Relaxed surfaces of WPt2 (Immm)

Miller indices refer to the conventional cell with roughly a = 2.8 Å, b = 4.0 Å, c = 8.3 Å. A slab's termination, or an adsorbate's site, needn't be the most stable one. Unless it was free, the lattice is the bulk crystal's, which may come from another functional.

A (110) slab (8 Pt and 4 W atoms), relaxed in r2SCAN:
12
Lattice="4.8014 0 0 -2.3726 4.1742 0 0 0 21.5507" pbc="T T F"
Pt 2.351 1.305 7.363
Pt -0.027 2.689 7.363
W 2.415 4.151 7.482
W 0.765 1.315 9.543
Pt 3.157 2.735 9.651
Pt 0.818 4.096 9.651
Pt 1.584 0.032 11.899
Pt -0.755 1.393 11.899
W 1.637 2.813 12.008
W 2.416 4.152 14.069
Pt 2.429 1.44 14.188
Pt 0.051 2.823 14.188

A (110) slab with H added as an adsorbate (1 H, 24 Pt and 12 W atoms), relaxed in r2SCAN with the first 18 atoms held:
37
Lattice="-7.174 4.1742 0 -0.0562 -8.3485 0 0 0 21.5507" pbc="T T F"
Pt -0.084 -5.66 6.113
Pt -4.879 -2.87 6.113
Pt -0.078 -2.87 6.113
Pt -2.456 -1.486 6.113
Pt -2.45 1.305 6.113
Pt -4.829 2.689 6.113
W -2.443 -4.198 6.232
W -4.815 -0.024 6.232
W -0.014 -0.024 6.232
W -6.465 -2.859 8.293
W -1.663 -2.859 8.293
W -4.036 1.315 8.293
Pt -1.701 -5.613 8.401
Pt -4.04 -4.253 8.401
Pt -4.073 -1.439 8.401
Pt -6.412 -0.078 8.401
Pt -1.611 -0.078 8.401
Pt -6.446 2.735 8.401
Pt -0.81 -6.957 10.644
Pt -0.846 -4.144 10.645
Pt -5.554 1.396 10.638
W -3.217 -5.539 10.749
Pt -5.634 -4.123 10.668
Pt -3.178 -2.78 10.651
Pt -3.216 0.025 10.655
W -5.592 -1.357 10.761
W -0.796 -1.364 10.754
W -2.434 -4.225 12.816
W -4.839 -0.001 12.822
W -0.021 -0.036 12.813
Pt -2.427 -6.913 12.93
Pt -4.804 -5.549 12.93
Pt -7.194 -1.35 12.932
Pt -7.176 1.429 12.931
Pt -4.827 -2.788 12.982
Pt -2.362 -1.345 12.973
H -4.044 -1.537 13.946

A (110) slab with H added as an adsorbate (1 H, 24 Pt and 12 W atoms), relaxed in r2SCAN with the first 18 atoms held:
37
Lattice="-7.174 4.1742 0 -0.0562 -8.3485 0 0 0 21.5507" pbc="T T F"
Pt -0.084 -5.66 6.113
Pt -4.879 -2.87 6.113
Pt -0.078 -2.87 6.113
Pt -2.456 -1.486 6.113
Pt -2.45 1.305 6.113
Pt -4.829 2.689 6.113
W -2.443 -4.198 6.232
W -4.815 -0.024 6.232
W -0.014 -0.024 6.232
W -6.465 -2.859 8.293
W -1.663 -2.859 8.293
W -4.036 1.315 8.293
Pt -1.701 -5.613 8.401
Pt -4.04 -4.253 8.401
Pt -4.073 -1.439 8.401
Pt -6.412 -0.078 8.401
Pt -1.611 -0.078 8.401
Pt -6.446 2.735 8.401
Pt -0.81 -6.951 10.644
Pt -5.643 -4.139 10.644
W -3.22 -5.535 10.749
Pt -0.839 -4.126 10.658
Pt -3.172 -2.769 10.658
W -5.593 -1.361 10.749
W -0.79 -1.358 10.743
Pt -3.215 0.031 10.654
Pt -5.559 1.395 10.654
W -2.46 -4.228 12.814
W -4.818 -0.029 12.815
W -0.001 -0.001 12.819
Pt -2.432 -6.911 12.933
Pt -4.807 -5.53 12.933
Pt -4.81 -2.747 12.927
Pt -7.185 -1.365 12.927
Pt -2.403 -1.348 12.974
Pt -7.159 1.419 12.974
H -0.919 -1.579 13.995

A (110) slab with H added as an adsorbate (1 H, 24 Pt and 12 W atoms), relaxed in r2SCAN with the first 18 atoms held:
37
Lattice="-7.174 4.1742 0 -0.0562 -8.3485 0 0 0 21.5507" pbc="T T F"
Pt -0.084 -5.66 6.113
Pt -4.879 -2.87 6.113
Pt -0.078 -2.87 6.113
Pt -2.456 -1.486 6.113
Pt -2.45 1.305 6.113
Pt -4.829 2.689 6.113
W -2.443 -4.198 6.232
W -4.815 -0.024 6.232
W -0.014 -0.024 6.232
W -6.465 -2.859 8.293
W -1.663 -2.859 8.293
W -4.036 1.315 8.293
Pt -1.701 -5.613 8.401
Pt -4.04 -4.253 8.401
Pt -4.073 -1.439 8.401
Pt -6.412 -0.078 8.401
Pt -1.611 -0.078 8.401
Pt -6.446 2.735 8.401
Pt -0.802 -6.953 10.648
Pt -3.183 -2.781 10.637
Pt -3.215 0.032 10.648
Pt -5.64 -4.152 10.652
Pt -0.84 -4.132 10.651
Pt -5.55 1.395 10.655
W -3.222 -5.534 10.752
W -5.591 -1.361 10.75
W -0.789 -1.365 10.761
W -2.442 -4.191 12.813
W -4.792 -0.056 12.832
W -0.023 -0.003 12.811
Pt -2.424 -6.913 12.93
Pt -4.792 -2.733 12.928
Pt -7.176 -1.368 12.932
Pt -2.375 -1.347 12.931
Pt -4.791 -5.504 12.993
Pt -0.028 -2.76 12.997
H -5.671 1.518 13.929
